Relaxed crystal structures

La6WO12 (R-3), relaxed in r2SCANh:
{"group": "R-3", "cell": {"a": 10.291, "c": 9.919}, "sites": [["La", "18f", 0.0476, 0.7917, 0.6486], ["W", "3a", 0, 0, 0], ["O", "18f", 0.0372, 0.8095, 0.4045], ["O", "18f", 0.0399, 0.8652, 0.8939]]}

AgBiW2O8 (C2/m), relaxed in r2SCANh:
{"group": "C2/m", "cell": {"a": 10.168, "b": 11.032, "c": 7.258, "beta": 128.13}, "sites": [["Ag", "4i", 0.1974, 0, 0.5123], ["Bi", "4g", 0, 0.216, 0], ["W", "4h", 0, 0.3414, 0.5], ["W", "4i", 0.284, 0, 0.0211], ["O", "4i", 0.0611, 0, 0.8408], ["O", "4i", 0.48, 0, 0.6595], ["O", "8j", 0.0544, 0.2443, 0.3629], ["O", "8j", 0.1724, 0.3754, 0.0938], ["O", "8j", 0.2226, 0.3789, 0.7638]]}

Rb2W2O7 (P21/c), relaxed in r2SCANh:
{"group": "P2_1/c", "cell": {"a": 3.948, "b": 14.23, "c": 6.032, "beta": 90.43}, "sites": [["Rb", "4e", 0.487, 0.1722, 0.1722], ["W", "4e", 0.0584, 0.562, 0.7836], ["O", "2a", 0, 0, 0], ["O", "4e", 0.0059, 0.5776, 0.0871], ["O", "4e", 0.0057, 0.6788, 0.6951], ["O", "4e", 0.4912, 0.0531, 0.7237]]}

CaW2O6 (Pnma), no spin, relaxed in r2SCANh:
{"group": "Pnma", "cell": {"a": 11.164, "b": 7.485, "c": 5.373}, "sites": [["Ca", "4c", 0.4675, 0.25, 0.0499], ["W", "8d", 0.3625, 0.5007, 0.5467], ["O", "8d", 0.269, 0.4592, 0.8324], ["O", "8d", 0.5171, 0.4648, 0.7348], ["O", "4c", 0.6268, 0.25, 0.3733], ["O", "4c", 0.3624, 0.25, 0.4634]]}

Rb2WO4 (Pnma), relaxed in r2SCANh:
{"group": "Pnma", "cell": {"a": 8.141, "b": 6.423, "c": 11.084}, "sites": [["Rb", "4c", 0.6669, 0.25, 0.4286], ["Rb", "4c", 1.0066, 0.25, 0.7115], ["W", "4c", 0.2141, 0.25, 0.4158], ["O", "4c", -0.0003, 0.25, 0.4408], ["O", "4c", 0.321, 0.25, 0.5561], ["O", "8d", 0.2719, 0.0247, 0.3333]]}
